Relaxed structures from a DFT study of W on Si's site in a stack of amorphous SiO2 between W(110) electrodes with 1.8 more O per nm²

They can include metastable forms and reference structures, such as a clean host or a free molecule. Learned potentials proposed many of the starting structures, and made any amorphous part.

A periodic cell (O88Si41W81), relaxed in r2SCAN:
210
Lattice="10.3903 0 0 -0.9665 10.9352 0 -0.2517 0.1854 28.5245" pbc="T T T"
W 7.148 3.282 0.018
W 1.383 10.061 0.009
W 9.181 10.63 0.043
W 4.754 1.098 0.051
W 9.848 2.513 0.055
W 1.887 4.55 0.069
W 7.012 5.986 0.086
W 1.555 7.376 0.07
W 9.436 7.896 0.093
W 4.096 9.4 0.061
W 3.547 0.163 2.204
W 0.919 0.804 2.219
W 8.634 1.513 2.174
W 5.989 2.222 2.224
W 3.337 2.88 2.225
W 0.665 3.534 2.211
W 8.416 4.231 2.207
W 5.726 4.93 2.208
W 3.092 5.622 2.214
W 0.44 6.262 2.232
W 8.169 6.943 2.201
W 5.5 7.666 2.222
W 2.853 8.362 2.222
W 0.199 9.013 2.243
W 7.913 9.697 2.186
W 5.263 10.411 2.251
W 9.61 5.255 4.44
W 6.716 8.665 4.446
W 9.131 10.731 4.442
W 7.443 0.475 4.453
W 4.784 1.162 4.469
W 2.131 1.839 4.452
W 9.856 2.519 4.467
W 7.192 3.212 4.453
W 4.532 3.91 4.461
W 1.881 4.572 4.468
W 6.962 5.928 4.46
W 4.293 6.636 4.456
W 1.647 7.301 4.462
W 9.378 7.991 4.458
W 4.042 9.373 4.465
W 1.404 10.041 4.462
W 3.581 0.114 6.723
W 0.918 0.813 6.705
W 8.633 1.514 6.687
W 6.001 2.181 6.708
W 3.354 2.843 6.692
W 0.658 3.526 6.678
W 8.404 4.201 6.739
W 5.755 4.904 6.732
W 3.076 5.603 6.73
W 0.429 6.266 6.716
W 8.181 6.958 6.665
W 5.492 7.634 6.654
W 2.841 8.314 6.733
W 0.213 8.986 6.681
W 7.949 9.718 6.659
W 5.256 10.377 6.71
W 1.981 4.464 8.824
W 6.741 8.591 8.78
W 9.095 10.664 8.78
W 7.375 0.446 8.904
W 4.772 1.183 8.947
W 2.071 1.838 8.87
W 4.586 3.858 8.898
W 9.651 5.295 8.864
W 7.01 5.933 8.897
W 9.371 8.016 8.892
W 4.125 9.256 8.937
W 1.421 10.021 8.91
W 9.814 2.452 9.011
W 7.227 3.187 9.022
W 4.226 6.66 8.969
W 1.628 7.353 9.066
O 3.2 0.558 10.073
O 0.815 5.475 10.204
O 0.812 2.12 10.547
O 6.344 4.551 10.506
O 8.528 2.748 10.674
Si 6.096 9.852 10.845
O 4.262 6.271 10.914
Si 7.612 7.743 11.005
W 2.55 5.706 11.292
O 1.576 7.523 11.34
O 9.313 7.757 11.286
O 4.457 9.531 11.316
Si 6.948 5.56 11.738
O 2.145 3.899 11.952
O 6.976 8.953 11.98
Si 1.164 2.623 12.06
Si 8.645 3.214 12.242
Si 0.252 8.002 12.212
O 8.239 4.774 12.34
O 0.26 9.581 12.597
O -0.231 3.062 12.752
Si 4.108 10.059 12.826
O 6.035 0.411 12.945
O 1.694 1.337 12.885
O 5.91 5.793 12.934
O 2.605 10.516 13.011
O 3.243 5.815 13.135
O 7.672 2.371 13.2
Si 1.072 10.776 13.368
O 0.274 7.052 13.537
Si 4.636 5.572 13.895
Si 6.924 1.206 14.014
O 4.507 8.987 13.951
O 4.864 4.107 14.537
O 7.962 0.159 14.688
O 2.312 7.988 14.919
Si 0.868 7.285 15.042
O 0.813 10.668 14.964
O 4.648 6.64 15.116
Si 3.912 8.073 15.132
O 5.965 1.83 15.167
Si 5.663 3.336 15.698
O -0.141 8.317 15.762
O 1.002 5.981 15.964
O 7.135 3.966 16.056
Si 8.576 0.326 16.177
Si 0.055 9.87 16.157
O 8.819 1.901 16.355
O 8.99 10.491 16.365
O 4.21 8.731 16.572
O 9.755 4.213 16.762
Si 8.403 3.353 16.88
O 4.707 3.345 16.997
O 2.104 4.008 17.224
Si 0.761 4.921 17.153
O 6.582 10.688 17.266
O 0.88 9.933 17.544
Si 3.451 3.542 17.997
Si 4.204 8.229 18.106
O 5.166 0.541 18.161
O 4.819 6.744 18.207
O 7.922 3.186 18.409
Si 5.595 10.714 18.514
O 0.561 5.528 18.647
O 3.122 2.123 18.694
O 2.672 8.287 18.657
O 5.19 9.204 18.944
Si 1.504 9.392 18.932
O 3.93 4.542 19.186
Si 4.067 0.971 19.29
Si 5.024 5.709 19.434
O 6.534 5.132 19.5
O 2.173 10.652 19.692
O 7.252 0.517 19.778
Si 7.645 3.987 19.777
O 0.365 8.77 19.904
Si 0.183 5.116 20.169
O 9.043 4.609 20.272
O 4.927 1.473 20.57
O 1.233 3.999 20.736
O 4.724 6.505 20.802
Si 6.51 1.432 20.9
O 7.104 2.937 20.88
O 0.277 6.412 21.102
Si 0.217 7.997 21.329
O 4.128 8.771 22.043
Si 5.038 7.419 22.088
O 9.205 8.366 22.055
Si 1.857 3.631 22.191
O 6.635 7.673 22.202
O 6.743 0.75 22.339
O 2.786 2.299 22.285
O 1.483 8.333 22.264
O 2.42 10.725 22.599
O 2.787 4.843 22.696
Si 2.746 9.168 22.805
O 9.247 1.346 22.869
Si 7.888 8.339 22.993
O 0.594 3.368 23.185
Si 7.975 0.438 23.322
Si 2.815 1.078 23.368
O 4.559 6.629 23.404
O 7.429 9.834 23.357
O 1.253 0.898 23.83
Si 0.042 1.975 23.791
Si 3.757 5.328 23.882
O 4.872 4.232 24.318
O 8.232 7.571 24.391
O 2.917 8.822 24.374
O 3.728 1.258 24.702
O 7.549 0.877 24.831
O 7.342 3.492 24.928
O 9.721 2.303 25.22
O 2.855 5.68 25.157
Si 6.061 4.36 25.401
Si 8.132 2.217 25.511
O 6.547 5.907 25.516
Si 7.896 6.779 25.756
Si 2.544 8.775 25.924
Si 3.374 0.954 26.295
O 9.104 5.854 26.328
O 1.555 7.513 26.314
O 1.815 10.21 26.299
O 1.906 1.749 26.446
Si 2.193 5.904 26.617
O 5.574 3.814 26.847
O 3.892 8.478 26.815
O 7.947 2.207 27.149
O 7.551 7.763 27.06
O 7.316 10.466 27.361
W 9.415 5.4 28.217
W 1.809 2.051 28.316
W 7.109 0.696 28.51
W 4.278 4.2 28.492
W 4.098 6.862 28.519
W 6.476 8.954 28.496

A periodic cell (O88Si41W81), relaxed in r2SCAN:
210
Lattice="10.3903 0 0 -0.9665 10.9352 0 -0.2517 0.1854 28.5245" pbc="T T T"
W 7.134 3.37 0.025
W 4.327 6.769 0
W 1.352 10.149 0.018
W 4.732 1.188 0.058
W 9.823 2.596 0.069
W 1.866 4.636 0.076
W 6.983 6.08 0.089
W 1.527 7.463 0.077
W 9.41 7.987 0.093
W 4.071 9.499 0.075
W 9.155 10.73 0.052
W 3.515 0.261 2.212
W 0.885 0.899 2.234
W 8.605 1.61 2.193
W 5.958 2.319 2.228
W 3.305 2.976 2.233
W 0.634 3.633 2.218
W 8.383 4.33 2.217
W 5.695 5.026 2.213
W 3.061 5.72 2.219
W 0.409 6.365 2.234
W 8.14 7.048 2.208
W 5.466 7.768 2.229
W 2.822 8.464 2.233
W 7.883 9.796 2.196
W 0.168 9.121 2.252
W 5.234 10.513 2.266
W 9.576 5.365 4.441
W 7.407 0.58 4.472
W 4.75 1.264 4.486
W 2.093 1.942 4.458
W 9.818 2.618 4.481
W 7.156 3.313 4.459
W 4.492 4 4.461
W 1.842 4.678 4.466
W 6.92 6.038 4.456
W 4.265 6.739 4.457
W 1.614 7.417 4.463
W 9.351 8.104 4.46
W 6.688 8.781 4.458
W 4.01 9.479 4.479
W 1.368 10.152 4.487
W 9.103 10.842 4.484
W 8.142 7.089 6.645
W 3.542 0.217 6.738
W 8.617 1.632 6.746
W 5.963 2.279 6.735
W 3.276 2.937 6.71
W 0.617 3.625 6.652
W 8.355 4.332 6.694
W 5.711 5.015 6.71
W 3.036 5.717 6.689
W 0.386 6.395 6.691
W 5.472 7.746 6.656
W 2.829 8.412 6.733
W 0.188 9.1 6.727
W 7.928 9.815 6.677
W 5.243 10.48 6.727
W 0.88 0.909 6.765
W 1.751 4.703 8.801
W 9.562 5.376 8.771
W 6.735 8.692 8.823
W 7.442 0.47 8.938
W 4.409 3.96 8.911
W 6.91 6.022 8.852
W 9.373 8.113 8.929
W 4.089 9.39 8.928
W 1.479 10.119 8.917
W 9.15 10.805 8.911
W 4.801 1.207 8.991
W 2.103 2.069 9.032
W 9.735 2.665 8.967
W 4.225 6.695 8.972
W 7.144 3.323 9.062
W 1.582 7.425 9.163
O 3.131 0.671 10.12
O 5.445 2.703 10.146
O 0.433 1.418 10.367
O 6.704 4.897 10.536
O 8.384 2.692 10.67
W 3.136 5.026 10.922
Si 6.089 9.919 10.887
O 4.114 6.604 10.963
O 2.146 3.095 11.128
O 1.449 7.663 11.118
Si 7.586 7.865 11.121
O 9.288 7.868 11.23
O 4.458 9.603 11.328
Si 1.019 2.143 11.789
Si 7.134 5.696 11.922
O 6.989 9.115 12.065
Si 8.637 3.167 12.227
Si 0.255 7.92 12.161
O -0.182 2.932 12.504
O 8.349 4.743 12.471
O 1.536 1.069 12.842
O 0.252 9.414 12.771
O 3.413 4.777 12.857
Si 4.126 9.996 12.883
O 5.937 5.726 12.98
O 6.076 0.32 13.092
O 2.625 10.466 13.093
O 7.74 2.302 13.247
O 0.271 6.869 13.421
Si 1.076 10.613 13.455
Si 4.648 5.192 13.789
O 4.503 8.809 13.901
Si 7.048 1.111 14.086
O 5.119 3.893 14.597
O 7.187 11.021 14.685
O 2.219 7.951 14.765
O 4.279 6.336 14.875
Si 0.814 7.171 14.936
Si 3.813 7.862 15.006
O 0.832 10.605 15.053
O 6.182 1.684 15.34
O -0.206 8.208 15.636
Si 5.858 3.203 15.821
O 1.039 5.938 15.948
O 7.316 3.87 16.142
Si 8.679 0.226 16.21
Si 0.076 9.708 16.173
O 8.99 1.785 16.42
O 4.179 8.41 16.479
O 9.039 10.335 16.508
O -0.461 4.087 16.813
Si 8.579 3.235 16.946
O 4.868 3.285 17.095
Si 0.882 4.896 17.176
O 6.594 10.625 17.221
O 2.271 4.056 17.264
O 0.958 9.658 17.517
Si 3.57 3.483 18.05
Si 4.249 8.04 18.046
O 5.181 0.414 18.133
O 4.888 6.569 18.202
O 8.071 3.074 18.466
Si 5.615 10.593 18.47
O 3.17 2.041 18.663
O 0.618 5.514 18.661
O 2.757 8.135 18.695
O 5.249 9.056 18.814
Si 1.576 9.232 18.938
Si 4.092 0.865 19.26
O 4.041 4.413 19.301
O 6.631 5.041 19.548
Si 5.118 5.609 19.485
O 2.196 10.546 19.649
O 7.253 0.371 19.762
Si 7.735 3.885 19.813
O 0.432 8.659 19.929
Si 0.243 5.076 20.182
O 9.119 4.529 20.318
O 4.953 1.367 20.542
O 1.314 3.967 20.716
O 4.817 6.48 20.807
Si 6.536 1.317 20.876
O 7.155 2.813 20.873
O 0.321 6.346 21.154
Si 0.246 7.933 21.369
O 9.217 8.323 22.05
O 4.101 8.759 22.009
Si 5.053 7.435 22.084
Si 1.905 3.636 22.19
O 6.632 7.755 22.223
O 6.772 0.66 22.328
O 2.831 2.306 22.3
O 1.477 8.301 22.339
O 2.395 10.719 22.596
O 2.813 4.865 22.693
Si 2.745 9.168 22.816
O 9.25 1.4 22.863
Si 7.914 8.365 23.006
O 0.627 3.397 23.171
Si 8.01 0.456 23.331
Si 2.819 1.081 23.374
O 4.571 6.659 23.407
O 7.541 9.875 23.402
O 1.253 0.93 23.835
Si 0.051 2.019 23.786
Si 3.753 5.369 23.892
O 4.857 4.273 24.348
O 8.236 7.587 24.399
O 2.961 8.875 24.392
O 3.734 1.267 24.705
O 7.556 0.932 24.823
O 7.332 3.549 24.933
O 2.832 5.742 25.149
O 9.72 2.364 25.209
Si 6.053 4.412 25.419
Si 8.132 2.276 25.507
O 6.53 5.961 25.544
Si 7.881 6.832 25.775
Si 2.543 8.838 25.931
Si 3.365 1.009 26.302
O 9.088 5.911 26.347
O 1.546 7.583 26.313
O 1.806 10.268 26.305
O 1.906 1.821 26.441
Si 2.179 5.973 26.615
O 3.877 8.545 26.845
O 5.563 3.871 26.865
O 7.937 2.286 27.147
O 7.531 7.837 27.065
O 7.288 10.55 27.371
W 9.393 5.487 28.237
W 1.785 2.138 28.309
W 7.088 0.792 28.519
W 4.257 4.296 28.501
W 6.455 9.05 28.509

A periodic cell (O88Si42W80), relaxed in r2SCAN:
210
Lattice="10.3903 0 0 -0.9665 10.9352 0 -0.2517 0.1854 28.5245" pbc="T T T"
W 4.74 1.127 0.039
W 9.837 2.543 0.04
W 7.13 3.311 -0.001
W 1.868 4.581 0.047
W 1.533 7.409 0.045
W 4.079 9.437 0.045
W 9.159 10.666 0.02
W 6.997 6.011 0.065
W 9.415 7.935 0.061
W 3.526 0.196 2.181
W 0.899 0.838 2.202
W 8.614 1.545 2.158
W 5.971 2.253 2.205
W 3.319 2.914 2.201
W 0.643 3.569 2.185
W 8.396 4.265 2.187
W 5.709 4.962 2.18
W 3.075 5.655 2.18
W 0.418 6.302 2.199
W 8.15 6.981 2.172
W 5.481 7.703 2.195
W 2.834 8.397 2.196
W 0.176 9.054 2.217
W 7.891 9.734 2.164
W 5.245 10.444 2.238
W 7.425 0.506 4.448
W 2.107 1.868 4.419
W 9.825 2.548 4.445
W 7.165 3.239 4.433
W 4.507 3.931 4.433
W 1.859 4.606 4.427
W 9.581 5.288 4.407
W 6.941 5.96 4.427
W 4.278 6.665 4.424
W 1.626 7.34 4.42
W 9.359 8.033 4.425
W 6.702 8.697 4.423
W 4.023 9.408 4.437
W 1.382 10.079 4.444
W 9.104 10.768 4.429
W 4.765 1.196 4.46
W 0.638 3.568 6.622
W 8.157 6.997 6.638
W 5.481 7.663 6.626
W 3.559 0.143 6.704
W 0.887 0.855 6.701
W 8.617 1.566 6.699
W 5.981 2.199 6.721
W 3.322 2.878 6.686
W 8.381 4.235 6.703
W 5.739 4.913 6.696
W 3.057 5.627 6.656
W 0.4 6.322 6.653
W 2.825 8.356 6.69
W 0.192 9.029 6.652
W 7.938 9.738 6.654
W 5.245 10.389 6.699
W 1.821 4.607 8.748
W 9.65 5.268 8.742
W 4.451 3.896 8.82
W 4.251 6.652 8.819
W 6.755 8.569 8.824
W 9.081 10.674 8.772
W 7.428 0.413 8.862
W 2.01 1.883 8.854
W 6.902 5.935 8.872
W 1.602 7.407 8.865
W 9.406 8.006 8.904
W 4.121 9.275 8.92
W 1.447 10.062 8.886
W 4.806 1.161 8.972
W 9.773 2.583 9.064
W 7.136 3.242 9.131
O 3.12 0.648 10.06
O 5.357 2.685 10.176
O 3.331 5.183 10.324
O 0.746 2.035 10.56
O 6.732 4.876 10.62
O 8.46 2.74 10.76
Si 6.164 9.888 10.853
Si 7.758 7.861 11.105
O 9.483 7.788 11.293
O 4.541 9.546 11.364
O 1.554 6.719 11.515
Si 2.501 5.342 11.743
Si 7.268 5.741 11.922
O 7.138 9.126 12.017
Si 1.059 2.454 12.095
O 1.858 3.888 12.091
Si 0.416 7.709 12.248
Si 8.624 3.206 12.322
O 8.497 4.818 12.487
O 0.754 9.282 12.536
O 1.713 1.153 12.793
O -0.323 2.741 12.863
Si 4.243 10.051 12.885
O 6.238 0.341 12.999
O 3.498 5.664 12.95
O 6.109 5.87 13.037
O 2.807 10.656 13.18
O 7.537 2.527 13.293
Si 1.222 10.637 13.337
O 0.203 6.943 13.669
Si 4.807 5.508 13.885
O 4.571 8.893 13.953
Si 6.995 1.235 14.078
O 4.98 4.038 14.505
O 8.139 0.283 14.717
O 2.317 7.938 14.848
O 0.802 10.554 14.901
O 4.587 6.544 15.102
Si 0.875 7.251 15.117
Si 3.912 8.008 15.119
O 5.991 1.752 15.254
Si 5.696 3.276 15.734
O -0.112 8.276 15.868
O 7.156 3.915 16.112
O 1.117 5.986 16.065
Si 8.676 0.363 16.237
Si 0.11 9.844 16.183
O 8.932 1.92 16.503
O 9.072 10.501 16.451
O 4.203 8.658 16.559
O 9.754 4.288 16.772
Si 8.444 3.374 16.949
O 4.685 3.349 16.986
Si 0.779 4.92 17.222
O 6.618 10.689 17.245
O 2.083 3.96 17.303
O 1.002 9.937 17.527
Si 3.46 3.516 18.031
Si 4.242 8.191 18.106
O 5.198 0.518 18.164
O 4.86 6.707 18.211
O 7.972 3.238 18.479
Si 5.636 10.7 18.5
O 3.156 2.09 18.716
O 0.551 5.533 18.702
O 2.722 8.255 18.684
O 5.245 9.179 18.906
Si 1.561 9.372 18.937
O 3.956 4.518 19.211
Si 4.108 0.941 19.306
Si 5.036 5.698 19.465
O 6.545 5.135 19.587
O 2.226 10.619 19.718
O 7.289 0.509 19.764
Si 7.67 4.005 19.857
O 0.392 8.754 19.878
Si 0.193 5.13 20.23
O 9.05 4.643 20.375
O 4.969 1.458 20.575
O 1.244 4.001 20.756
O 4.703 6.53 20.801
Si 6.551 1.409 20.904
O 7.137 2.916 20.923
O 0.329 6.429 21.149
Si 0.231 8.02 21.325
O 9.199 8.379 22.012
O 4.122 8.8 22.022
Si 5.036 7.454 22.08
Si 1.877 3.658 22.212
O 6.63 7.724 22.174
O 6.78 0.706 22.329
O 2.818 2.337 22.299
O 1.47 8.403 22.272
O 2.451 10.772 22.596
O 2.796 4.888 22.688
Si 2.754 9.212 22.8
O 9.269 1.365 22.872
Si 7.898 8.351 22.974
O 0.617 3.394 23.208
Si 8.008 0.442 23.33
Si 2.837 1.112 23.376
O 4.574 6.669 23.402
O 7.482 9.845 23.386
O 1.273 0.923 23.828
Si 0.059 1.997 23.802
Si 3.768 5.367 23.876
O 4.877 4.261 24.293
O 8.237 7.552 24.352
O 2.933 8.859 24.365
O 3.748 1.293 24.708
O 7.555 0.9 24.822
O 7.342 3.517 24.909
O 2.865 5.717 25.148
O 9.722 2.324 25.222
Si 6.059 4.381 25.385
Si 8.13 2.245 25.5
O 6.538 5.929 25.512
Si 7.892 6.797 25.737
Si 2.537 8.807 25.91
Si 3.369 0.984 26.294
O 9.095 5.868 26.306
O 1.546 7.546 26.287
O 1.806 10.242 26.279
O 1.899 1.781 26.423
Si 2.199 5.942 26.606
O 5.559 3.829 26.822
O 3.882 8.507 26.804
O 7.553 7.805 27.021
O 7.93 2.237 27.133
O 7.296 10.499 27.337
W 9.4 5.434 28.196
W 1.796 2.086 28.293
W 7.093 0.728 28.492
W 4.264 4.231 28.466
W 4.082 6.895 28.494
W 6.462 8.985 28.47
W 1.108 10.283 28.512
